Relaxed structures from a DFT study of Cu(iPr-amd) adsorbed on Al-terminated θ-CuAl2(001) precovered with 6.6 CH3 per nm²

They can include metastable forms and reference structures, such as a clean host or a free molecule. Learned potentials proposed many of the starting structures, and made any amorphous part.

A slab (Al80C12Cu30H36), relaxed in rev-vdW-DF2 with the first 60 atoms held:
158
Lattice="13.5152 0 0 0 13.5152 0 0 0 22.5" pbc="T T F"
Al 2.275 0.068 6
Al 5.474 0.428 6
Al 13.447 2.275 6
Al 3.131 2.635 6
Al 7.681 2.771 6
Al 10.88 3.131 6
Al 5.338 4.978 6
Al 8.537 5.338 6
Al 13.087 5.474 6
Al 2.771 5.834 6
Al 10.744 7.681 6
Al 0.428 8.041 6
Al 4.978 8.177 6
Al 8.177 8.537 6
Al 2.635 10.384 6
Al 5.834 10.744 6
Al 10.384 10.88 6
Al 0.068 11.24 6
Al 8.041 13.087 6
Al 11.24 13.447 6
Cu 0 0 7.218
Cu 9.461 1.352 7.218
Cu 5.406 2.703 7.218
Cu 1.352 4.055 7.218
Cu 10.812 5.406 7.218
Cu 6.758 6.758 7.218
Cu 2.703 8.109 7.218
Cu 12.164 9.461 7.218
Cu 8.109 10.812 7.218
Cu 4.055 12.164 7.218
Al 3.987 0.924 8.435
Al 7.186 1.284 8.435
Al 11.736 1.419 8.435
Al 1.419 1.779 8.435
Al 9.393 3.627 8.435
Al 12.591 3.987 8.435
Al 3.627 4.122 8.435
Al 6.826 4.482 8.435
Al 1.284 6.33 8.435
Al 4.482 6.69 8.435
Al 9.033 6.826 8.435
Al 12.232 7.186 8.435
Al 6.69 9.033 8.435
Al 9.889 9.393 8.435
Al 0.924 9.529 8.435
Al 4.122 9.889 8.435
Al 12.096 11.736 8.435
Al 1.779 12.096 8.435
Al 6.33 12.232 8.435
Al 9.529 12.591 8.435
Cu 0 0 9.653
Cu 9.461 1.352 9.653
Cu 5.406 2.703 9.653
Cu 1.352 4.055 9.653
Cu 10.812 5.406 9.653
Cu 6.758 6.758 9.653
Cu 2.703 8.109 9.653
Cu 12.164 9.461 9.653
Cu 8.109 10.812 9.653
Cu 4.055 12.164 9.653
Al 5.435 0.429 10.824
Al 13.458 2.259 10.808
Al 3.112 2.589 10.841
Al 10.893 3.126 10.78
Al 5.325 4.983 10.78
Al 13.107 5.521 10.841
Al 2.76 5.851 10.808
Al 10.783 7.68 10.824
Al 4.967 8.186 10.836
Al 8.212 8.544 10.778
Al 8.007 13.081 10.778
Al 11.251 13.438 10.836
Al 2.279 0.096 10.862
Al 7.691 2.802 10.903
Al 8.528 5.308 10.904
Al 0.424 8.013 10.862
Al 2.682 10.371 10.894
Al 5.829 10.772 10.852
Al 10.389 10.852 10.852
Al 0.022 11.252 10.894
Cu 9.503 1.367 12.135
Cu 5.401 2.662 12.098
Cu 1.352 4.054 12.112
Cu 10.818 5.447 12.099
Cu 6.716 6.742 12.135
Cu 8.109 10.812 12.113
Cu 13.469 0.018 12.181
Cu 2.749 8.09 12.181
Cu 12.119 9.453 12.178
Cu 4.099 12.172 12.179
Al 12.515 3.823 12.919
Al 3.705 4.286 12.919
Al 7.219 1.017 12.967
Al 9 7.092 12.968
Al 6.466 9.119 12.957
Al 0.937 9.571 13.011
Al 1.766 12.053 13.01
Al 9.753 12.505 12.957
Al 6.43 4.589 13.348
Al 0.912 1.939 13.432
Al 9.792 3.52 13.35
Al 1.794 6.168 13.435
Al 4.59 0.724 13.492
Al 11.63 7.385 13.49
Al 11.605 1.151 13.562
Al 4.615 6.957 13.563
Al 9.877 9.694 13.556
Al 3.858 10.007 13.581
Al 12.36 11.617 13.582
Al 6.342 11.93 13.556
C 9.689 3.962 15.29
C 6.534 4.147 15.287
C 4.333 0.979 15.445
C 1.209 1.998 15.396
C 1.498 6.104 15.399
C 11.892 7.133 15.443
C 11.375 0.959 15.546
H 7.06 3.198 15.459
H 9.164 4.912 15.461
C 4.845 7.149 15.546
C 9.697 9.925 15.538
C 3.397 10.242 15.523
C 12.822 11.381 15.523
C 6.521 11.701 15.537
H 5.493 4.01 15.621
H 10.73 4.099 15.623
H 3.965 1.984 15.686
H 1.97 2.742 15.667
H 0.738 5.357 15.668
H 12.261 6.128 15.685
H 13.113 10.339 15.734
H 3.105 11.284 15.734
H 10.415 0.479 15.798
H 1.489 1.03 15.835
H 1.217 7.07 15.842
H 5.806 7.627 15.799
H 2.559 9.595 15.825
H 6.742 10.665 15.833
H 9.478 10.961 15.833
H 0.146 12.028 15.824
H 3.656 0.241 15.899
H 5.324 0.866 15.911
H 0.257 2.312 15.852
H 9.227 3.183 15.91
H 6.996 4.927 15.907
H 2.451 5.79 15.853
H 10.902 7.247 15.912
H 12.569 7.872 15.894
H 8.858 9.293 15.877
H 7.358 12.335 15.878
H 12.181 0.369 16.001
H 11.383 1.954 16.014
H 4.834 6.153 16.014
H 4.04 7.74 16.001
H 10.601 9.598 16.07
H 5.616 12.025 16.069
H 4.262 10.002 16.159
H 11.958 11.623 16.16

A slab (Al80C12Cu30H36), relaxed in rev-vdW-DF2 with the first 60 atoms held:
158
Lattice="13.5152 0 0 0 13.5152 0 0 0 22.5" pbc="T T F"
Al 2.275 0.068 6
Al 5.474 0.428 6
Al 13.447 2.275 6
Al 3.131 2.635 6
Al 7.681 2.771 6
Al 10.88 3.131 6
Al 5.338 4.978 6
Al 8.537 5.338 6
Al 13.087 5.474 6
Al 2.771 5.834 6
Al 10.744 7.681 6
Al 0.428 8.041 6
Al 4.978 8.177 6
Al 8.177 8.537 6
Al 2.635 10.384 6
Al 5.834 10.744 6
Al 10.384 10.88 6
Al 0.068 11.24 6
Al 8.041 13.087 6
Al 11.24 13.447 6
Cu 0 0 7.218
Cu 9.461 1.352 7.218
Cu 5.406 2.703 7.218
Cu 1.352 4.055 7.218
Cu 10.812 5.406 7.218
Cu 6.758 6.758 7.218
Cu 2.703 8.109 7.218
Cu 12.164 9.461 7.218
Cu 8.109 10.812 7.218
Cu 4.055 12.164 7.218
Al 3.987 0.924 8.435
Al 7.186 1.284 8.435
Al 11.736 1.419 8.435
Al 1.419 1.779 8.435
Al 9.393 3.627 8.435
Al 12.591 3.987 8.435
Al 3.627 4.122 8.435
Al 6.826 4.482 8.435
Al 1.284 6.33 8.435
Al 4.482 6.69 8.435
Al 9.033 6.826 8.435
Al 12.232 7.186 8.435
Al 6.69 9.033 8.435
Al 9.889 9.393 8.435
Al 0.924 9.529 8.435
Al 4.122 9.889 8.435
Al 12.096 11.736 8.435
Al 1.779 12.096 8.435
Al 6.33 12.232 8.435
Al 9.529 12.591 8.435
Cu 0 0 9.653
Cu 9.461 1.352 9.653
Cu 5.406 2.703 9.653
Cu 1.352 4.055 9.653
Cu 10.812 5.406 9.653
Cu 6.758 6.758 9.653
Cu 2.703 8.109 9.653
Cu 12.164 9.461 9.653
Cu 8.109 10.812 9.653
Cu 4.055 12.164 9.653
Al 3.085 2.549 10.701
Al 5.024 8.264 10.702
Al 10.903 3.12 10.767
Al 5.344 4.98 10.793
Al 2.765 5.832 10.793
Al 10.722 7.692 10.767
Al 5.491 0.422 10.873
Al 13.475 2.249 10.859
Al 7.715 2.798 10.893
Al 8.537 5.289 10.857
Al 13.088 5.524 10.857
Al 0.395 8.015 10.894
Al 8.149 8.563 10.859
Al 2.618 10.391 10.873
Al 5.856 10.82 10.873
Al 10.359 10.852 10.876
Al 0.096 11.228 10.852
Al 8.013 13.1 10.852
Al 2.253 13.507 10.873
Al 11.266 13.476 10.876
Cu 9.491 1.377 12.124
Cu 5.457 2.737 12.098
Cu 1.32 4.088 12.112
Cu 10.812 5.406 12.08
Cu 6.789 6.724 12.112
Cu 2.652 8.075 12.098
Cu 12.134 9.435 12.124
Cu 0.039 0.054 12.227
Cu 8.07 10.759 12.226
Cu 4.055 12.164 12.176
Al 3.799 1.126 12.942
Al 12.528 3.764 12.931
Al 9.097 7.048 12.932
Al 4.31 9.687 12.942
Al 3.61 4.102 12.958
Al 4.499 6.71 12.959
Al 12.046 11.761 13.015
Al 9.578 12.566 13.015
Al 7.185 1.248 13.084
Al 0.924 9.567 13.083
Al 9.862 3.488 13.389
Al 11.764 7.325 13.389
Al 6.317 4.653 13.47
Al 1.792 6.159 13.469
Al 11.635 1.152 13.571
Al 1.216 2.007 13.57
Al 6.894 8.806 13.57
Al 9.99 9.661 13.571
Al 6.099 11.563 13.588
Al 2.01 12.765 13.588
C 7.185 1.028 15.053
C 0.926 9.789 15.052
C 9.651 3.913 15.325
C 11.975 6.903 15.326
H 7.722 0.142 15.417
H 7.736 1.911 15.411
H 0.379 8.904 15.411
H 0.386 10.674 15.416
C 11.45 0.815 15.541
H 6.183 1.047 15.504
C 1.024 2.373 15.533
C 6.349 4.625 15.462
H 9.011 4.788 15.504
H 12.602 6.019 15.504
C 1.755 6.183 15.461
C 7.084 8.441 15.533
H 1.929 9.773 15.502
C 10.176 9.998 15.541
C 5.912 11.688 15.571
C 2.199 12.643 15.572
H 0.288 3.162 15.75
H 10.663 4.165 15.68
H 10.96 6.667 15.684
H 10.419 0.522 15.797
H 5.301 4.597 15.804
H 2.802 6.184 15.806
H 7.815 7.647 15.75
H 11.208 10.287 15.797
H 2.74 0.022 15.914
H 12.121 0.009 15.878
H 2.003 2.712 15.913
H 9.282 3.078 15.936
H 6.862 3.755 15.888
H 1.271 5.282 15.865
H 6.809 5.537 15.868
H 1.264 7.066 15.887
H 12.357 7.734 15.934
H 6.103 8.109 15.914
H 5.369 10.794 15.915
H 9.508 10.806 15.878
H 2.787 11.762 15.862
H 5.326 12.571 15.861
H 0.734 1.478 16.099
H 11.696 1.722 16.113
H 9.927 9.091 16.113
H 7.38 9.335 16.098
H 6.877 11.72 16.099
H 1.235 12.608 16.1

A slab (Al80C12Cu30H36), relaxed in rev-vdW-DF2 with the first 60 atoms held:
158
Lattice="13.5152 0 0 0 13.5152 0 0 0 22.5" pbc="T T F"
Al 2.275 0.068 6
Al 5.474 0.428 6
Al 13.447 2.275 6
Al 3.131 2.635 6
Al 7.681 2.771 6
Al 10.88 3.131 6
Al 5.338 4.978 6
Al 8.537 5.338 6
Al 13.087 5.474 6
Al 2.771 5.834 6
Al 10.744 7.681 6
Al 0.428 8.041 6
Al 4.978 8.177 6
Al 8.177 8.537 6
Al 2.635 10.384 6
Al 5.834 10.744 6
Al 10.384 10.88 6
Al 0.068 11.24 6
Al 8.041 13.087 6
Al 11.24 13.447 6
Cu 0 0 7.218
Cu 9.461 1.352 7.218
Cu 5.406 2.703 7.218
Cu 1.352 4.055 7.218
Cu 10.812 5.406 7.218
Cu 6.758 6.758 7.218
Cu 2.703 8.109 7.218
Cu 12.164 9.461 7.218
Cu 8.109 10.812 7.218
Cu 4.055 12.164 7.218
Al 3.987 0.924 8.435
Al 7.186 1.284 8.435
Al 11.736 1.419 8.435
Al 1.419 1.779 8.435
Al 9.393 3.627 8.435
Al 12.591 3.987 8.435
Al 3.627 4.122 8.435
Al 6.826 4.482 8.435
Al 1.284 6.33 8.435
Al 4.482 6.69 8.435
Al 9.033 6.826 8.435
Al 12.232 7.186 8.435
Al 6.69 9.033 8.435
Al 9.889 9.393 8.435
Al 0.924 9.529 8.435
Al 4.122 9.889 8.435
Al 12.096 11.736 8.435
Al 1.779 12.096 8.435
Al 6.33 12.232 8.435
Al 9.529 12.591 8.435
Cu 0 0 9.653
Cu 9.461 1.352 9.653
Cu 5.406 2.703 9.653
Cu 1.352 4.055 9.653
Cu 10.812 5.406 9.653
Cu 6.758 6.758 9.653
Cu 2.703 8.109 9.653
Cu 12.164 9.461 9.653
Cu 8.109 10.812 9.653
Cu 4.055 12.164 9.653
Al 7.976 13.079 10.748
Al 5.424 0.427 10.824
Al 3.127 2.591 10.849
Al 7.68 2.823 10.768
Al 10.94 3.1 10.752
Al 5.37 4.983 10.835
Al 8.539 5.376 10.827
Al 2.77 5.828 10.842
Al 5.817 10.74 10.822
Al 10.386 10.886 10.778
Al 11.271 13.446 10.835
Al 2.277 0.091 10.861
Al 13.512 2.247 10.85
Al 13.093 5.473 10.869
Al 10.706 7.699 10.899
Al 0.408 7.993 10.85
Al 4.964 8.133 10.874
Al 8.196 8.524 10.897
Al 2.696 10.361 10.907
Al 0.054 11.259 10.86
Cu 9.501 1.323 12.079
Cu 5.441 2.658 12.097
Cu 1.361 4.026 12.149
Cu 10.771 5.405 12.109
Cu 12.128 9.481 12.123
Cu 8.09 10.819 12.095
Cu 13.457 0.018 12.202
Cu 6.774 6.717 12.186
Cu 2.734 8.055 12.214
Cu 4.102 12.168 12.178
Al 3.78 4.265 12.923
Al 9.727 12.542 12.924
Al 7.235 1.043 12.956
Al 9.208 3.56 12.96
Al 12.423 3.801 12.973
Al 6.433 9.123 12.953
Al 0.941 9.581 12.996
Al 1.764 12.057 13.015
Al 12.26 7.147 13.08
Al 10.022 9.871 13.39
Al 4.605 0.721 13.477
Al 0.782 1.967 13.527
Al 6.591 4.404 13.536
Al 8.832 6.176 13.513
Al 11.53 1.208 13.567
Al 1.908 6.082 13.56
Al 4.663 6.916 13.579
Al 3.846 10.004 13.587
Al 12.372 11.635 13.567
Al 6.339 11.924 13.559
C 12.543 7.268 15.04
H 13.478 7.765 15.335
C 9.595 9.695 15.326
C 4.266 0.973 15.414
H 11.717 7.91 15.382
C 11.103 1.069 15.522
C 1.103 1.942 15.487
C 6.345 4.034 15.491
C 1.786 5.816 15.537
C 9.012 6.4 15.48
H 8.711 9.069 15.506
C 3.401 10.237 15.532
C 12.694 11.459 15.54
C 6.53 11.723 15.544
H 3.85 1.962 15.643
H 12.473 6.306 15.566
C 4.886 7.181 15.554
H 10.212 0.45 15.712
H 6.848 3.073 15.698
H 9.354 10.714 15.666
H 3.106 11.277 15.745
H 3.601 0.207 15.837
H 1.859 2.68 15.785
H 5.292 3.926 15.792
H 0.896 5.225 15.797
H 9.869 7.013 15.779
H 5.791 7.763 15.79
H 2.566 9.586 15.837
H 12.989 10.431 15.806
H 5.241 0.896 15.92
H 1.401 0.957 15.872
H 10.888 2.087 15.891
H 2.673 5.25 15.858
H 9.154 5.393 15.903
H 8.102 6.831 15.923
H 10.421 9.323 15.947
H 6.739 10.689 15.854
H 13.494 12.136 15.879
H 7.377 12.352 15.87
H 0.154 2.223 15.97
H 4.975 6.202 16.044
H 4.025 7.698 15.995
H 11.934 0.662 16.116
H 6.81 4.8 16.126
H 1.763 6.753 16.112
H 11.78 11.704 16.101
H 5.633 12.067 16.076
H 4.269 9.997 16.163

A slab (Al80C12Cu30H36), relaxed in rev-vdW-DF2 with the first 60 atoms held:
158
Lattice="13.5152 0 0 0 13.5152 0 0 0 22.5" pbc="T T F"
Al 2.275 0.068 6
Al 5.474 0.428 6
Al 13.447 2.275 6
Al 3.131 2.635 6
Al 7.681 2.771 6
Al 10.88 3.131 6
Al 5.338 4.978 6
Al 8.537 5.338 6
Al 13.087 5.474 6
Al 2.771 5.834 6
Al 10.744 7.681 6
Al 0.428 8.041 6
Al 4.978 8.177 6
Al 8.177 8.537 6
Al 2.635 10.384 6
Al 5.834 10.744 6
Al 10.384 10.88 6
Al 0.068 11.24 6
Al 8.041 13.087 6
Al 11.24 13.447 6
Cu 0 0 7.218
Cu 9.461 1.352 7.218
Cu 5.406 2.703 7.218
Cu 1.352 4.055 7.218
Cu 10.812 5.406 7.218
Cu 6.758 6.758 7.218
Cu 2.703 8.109 7.218
Cu 12.164 9.461 7.218
Cu 8.109 10.812 7.218
Cu 4.055 12.164 7.218
Al 3.987 0.924 8.435
Al 7.186 1.284 8.435
Al 11.736 1.419 8.435
Al 1.419 1.779 8.435
Al 9.393 3.627 8.435
Al 12.591 3.987 8.435
Al 3.627 4.122 8.435
Al 6.826 4.482 8.435
Al 1.284 6.33 8.435
Al 4.482 6.69 8.435
Al 9.033 6.826 8.435
Al 12.232 7.186 8.435
Al 6.69 9.033 8.435
Al 9.889 9.393 8.435
Al 0.924 9.529 8.435
Al 4.122 9.889 8.435
Al 12.096 11.736 8.435
Al 1.779 12.096 8.435
Al 6.33 12.232 8.435
Al 9.529 12.591 8.435
Cu 0 0 9.653
Cu 9.461 1.352 9.653
Cu 5.406 2.703 9.653
Cu 1.352 4.055 9.653
Cu 10.812 5.406 9.653
Cu 6.758 6.758 9.653
Cu 2.703 8.109 9.653
Cu 12.164 9.461 9.653
Cu 8.109 10.812 9.653
Cu 4.055 12.164 9.653
Al 13.385 2.282 10.725
Al 5.018 8.239 10.722
Al 2.279 0.04 10.84
Al 5.536 0.416 10.82
Al 3.135 2.658 10.833
Al 10.84 3.142 10.815
Al 5.329 4.977 10.777
Al 2.78 5.829 10.784
Al 10.732 7.677 10.775
Al 8.159 8.56 10.846
Al 0.113 11.199 10.83
Al 7.7 2.79 10.909
Al 8.526 5.289 10.852
Al 13.093 5.503 10.895
Al 0.404 7.994 10.891
Al 2.634 10.377 10.866
Al 5.859 10.805 10.874
Al 10.352 10.83 10.884
Al 8.039 13.09 10.872
Al 11.249 13.455 10.865
Cu 5.417 2.758 12.115
Cu 1.405 4.123 12.133
Cu 10.812 5.37 12.111
Cu 6.774 6.75 12.086
Cu 2.676 8.063 12.091
Cu 12.143 9.407 12.125
Cu 0.028 13.487 12.143
Cu 9.506 1.373 12.155
Cu 8.072 10.755 12.23
Cu 4.053 12.133 12.175
Al 3.946 0.993 12.941
Al 4.468 6.541 12.929
Al 9.084 7.037 12.925
Al 1.399 1.847 13.001
Al 12.625 3.702 12.959
Al 4.316 9.658 12.953
Al 12.042 11.726 12.992
Al 9.585 12.56 13.039
Al 7.181 1.265 13.092
Al 0.949 9.561 13.072
Al 6.44 4.632 13.366
Al 11.748 7.308 13.404
Al 9.999 3.423 13.497
Al 3.582 3.875 13.538
Al 1.802 6.178 13.455
Al 11.726 1.091 13.563
Al 6.898 8.789 13.574
Al 9.981 9.644 13.57
Al 6.097 11.533 13.597
Al 2.001 12.75 13.6
C 0.94 9.864 15.033
C 7.172 1.045 15.062
C 6.688 4.739 15.337
H 7.768 0.196 15.427
H 7.657 1.964 15.424
C 1.655 6.276 15.438
C 11.915 6.932 15.354
H 0.369 9.007 15.421
H 0.415 10.772 15.361
C 11.754 0.747 15.539
H 6.171 0.993 15.512
C 3.47 3.374 15.482
C 9.889 3.742 15.462
C 7.059 8.428 15.539
H 1.938 9.846 15.493
C 10.168 9.998 15.537
H 7.656 5.171 15.618
H 12.445 5.991 15.556
C 5.902 11.69 15.577
C 2.075 12.795 15.595
H 4.141 2.534 15.722
H 9.738 4.812 15.665
H 5.905 5.418 15.71
H 10.883 6.818 15.722
H 2.449 3.083 15.776
H 6.569 3.773 15.845
H 2.677 6.383 15.835
H 1.068 7.127 15.796
H 7.755 7.609 15.769
H 11.204 10.271 15.797
H 5.281 12.555 15.848
H 12.109 13.248 15.782
H 2.582 0.211 15.894
H 10.866 3.462 15.885
H 1.224 5.354 15.856
H 12.384 7.736 15.938
H 6.062 8.135 15.912
H 5.39 10.784 15.933
H 9.511 10.82 15.863
H 10.752 0.865 15.981
H 12.428 1.468 16.033
H 9.116 3.174 15.996
H 2.643 11.951 16.011
H 3.768 4.226 16.112
H 9.901 9.101 16.117
H 7.379 9.317 16.1
H 6.861 11.769 16.111
H 1.073 12.8 16.05

A slab (Al80C20Cu31H53N2), relaxed in rev-vdW-DF2 with the first 60 atoms held:
186
Lattice="13.5152 0 0 0 13.5152 0 0 0 25" pbc="T T F"
Al 2.275 0.068 6
Al 5.474 0.428 6
Al 13.447 2.275 6
Al 3.131 2.635 6
Al 7.681 2.771 6
Al 10.88 3.131 6
Al 5.338 4.978 6
Al 8.537 5.338 6
Al 13.087 5.474 6
Al 2.771 5.834 6
Al 10.744 7.681 6
Al 0.428 8.041 6
Al 4.978 8.177 6
Al 8.177 8.537 6
Al 2.635 10.384 6
Al 5.834 10.744 6
Al 10.384 10.88 6
Al 0.068 11.24 6
Al 8.041 13.087 6
Al 11.24 13.447 6
Cu 0 0 7.218
Cu 9.461 1.352 7.218
Cu 5.406 2.703 7.218
Cu 1.352 4.055 7.218
Cu 10.812 5.406 7.218
Cu 6.758 6.758 7.218
Cu 2.703 8.109 7.218
Cu 12.164 9.461 7.218
Cu 8.109 10.812 7.218
Cu 4.055 12.164 7.218
Al 3.987 0.924 8.435
Al 7.186 1.284 8.435
Al 11.736 1.419 8.435
Al 1.419 1.779 8.435
Al 9.393 3.627 8.435
Al 12.591 3.987 8.435
Al 3.627 4.122 8.435
Al 6.826 4.482 8.435
Al 1.284 6.33 8.435
Al 4.482 6.69 8.435
Al 9.033 6.826 8.435
Al 12.232 7.186 8.435
Al 6.69 9.033 8.435
Al 9.889 9.393 8.435
Al 0.924 9.529 8.435
Al 4.122 9.889 8.435
Al 12.096 11.736 8.435
Al 1.779 12.096 8.435
Al 6.33 12.232 8.435
Al 9.529 12.591 8.435
Cu 0 0 9.653
Cu 9.461 1.352 9.653
Cu 5.406 2.703 9.653
Cu 1.352 4.055 9.653
Cu 10.812 5.406 9.653
Cu 6.758 6.758 9.653
Cu 2.703 8.109 9.653
Cu 12.164 9.461 9.653
Cu 8.109 10.812 9.653
Cu 4.055 12.164 9.653
Al 2.266 0.104 10.766
Al 7.664 2.736 10.818
Al 8.495 5.347 10.821
Al 13.12 5.431 10.803
Al 10.666 7.691 10.778
Al 0.409 8.014 10.771
Al 4.984 8.129 10.798
Al 5.82 10.719 10.78
Al 10.36 10.92 10.774
Al 11.237 13.474 10.832
Al 5.534 0.4 10.861
Al 3.146 2.662 10.871
Al 10.946 3.092 10.855
Al 5.355 4.969 10.922
Al 2.754 5.797 10.897
Al 8.118 8.536 10.887
Al 2.612 10.385 10.855
Al 0.105 11.231 10.859
Al 13.481 2.246 10.988
Al 8.048 13.069 10.977
Cu 10.773 5.401 12.033
Cu 4.058 12.105 12.048
Cu 2.555 8.079 12.128
Cu 8.056 10.797 12.127
Cu 13.489 13.488 12.138
Cu 9.464 1.302 12.166
Cu 5.44 2.698 12.174
Cu 1.376 3.977 12.203
Cu 6.785 6.769 12.191
Cu 12.264 9.405 12.153
Al 3.802 0.924 12.917
Al 9.199 3.73 12.888
Al 12.368 7.002 12.909
Al 9.88 9.243 12.942
Al 11.882 11.677 12.936
Al 4.352 9.697 12.966
Al 4.424 6.517 13.084
Al 12.573 4.058 13.16
Al 1.882 12.31 13.205
Al 9.054 6.63 13.436
Al 6.132 11.765 13.38
Al 11.529 0.794 13.52
Al 1.248 1.713 13.525
Al 7.382 1.819 13.492
Al 3.576 3.796 13.534
Al 9.317 12.508 13.464
Al 6.607 4.623 13.562
Al 7.02 8.92 13.561
Al 1.481 6.034 13.652
Al 0.596 8.783 13.794
Cu 2.983 8.177 14.436
C 12.027 4.074 15.077
C 1.898 11.818 15.123
H 5.468 0.03 15.161
H 11.021 3.648 15.211
H 11.838 9.075 15.204
C 5.575 12.45 15.174
H 2.413 10.864 15.295
H 4.572 12.028 15.325
H 11.976 5.137 15.355
C 9.453 6.357 15.374
C 9.058 12.045 15.391
C 11.35 0.976 15.501
C 1.048 1.468 15.506
C 7.437 1.622 15.475
C 3.626 3.464 15.508
H 10.412 6.867 15.549
C 7.366 8.991 15.535
H 9.472 11.029 15.483
C 6.642 4.813 15.554
H 9.593 5.302 15.642
C 1.334 5.67 15.626
H 12.19 11.372 15.563
H 0.899 11.774 15.573
H 2.471 12.607 15.634
H 0.387 0.619 15.719
H 10.308 1.241 15.737
H 4.305 2.629 15.744
N 0.314 9.03 15.701
H 8.014 11.988 15.708
H 7.718 0.615 15.798
H 8.197 2.327 15.85
H 12.712 3.574 15.767
H 1.024 4.631 15.789
H 8.442 8.994 15.755
H 2.044 1.223 15.904
H 12.006 1.724 15.948
H 6.478 1.887 15.943
H 2.644 3.238 15.927
H 7.653 4.572 15.905
H 6.424 5.847 15.851
H 11.574 0.008 15.971
H 3.999 4.368 16.005
H 0.563 6.338 16.038
H 8.705 6.791 16.047
H 4.875 7.307 16.026
H 6.938 9.911 15.954
H 6.192 12.187 16.045
H 0.677 2.341 16.059
H 5.946 4.146 16.068
H 6.915 8.136 16.056
C 12.421 9.28 16.123
H 9.599 12.702 16.082
H 2.267 5.841 16.171
N 2.523 8.556 16.275
H 4.818 9.966 16.281
C 12.126 10.745 16.469
C 1.307 8.958 16.623
H 12.166 7.262 16.921
H 11.104 10.842 16.859
C 4.49 7.303 17.059
H 3.947 6.36 17.215
H 10.777 8.344 17.163
C 11.876 8.294 17.167
H 12.815 11.177 17.206
C 3.593 8.511 17.296
C 4.385 9.816 17.28
H 3.747 10.685 17.5
H 5.35 7.321 17.746
H 5.207 9.79 18.011
C 1.068 9.349 18.067
H 12.203 8.502 18.192
H 0.115 9.844 18.222
H 3.147 8.376 18.292
H 1.855 10.038 18.399
H 1.1 8.462 18.718
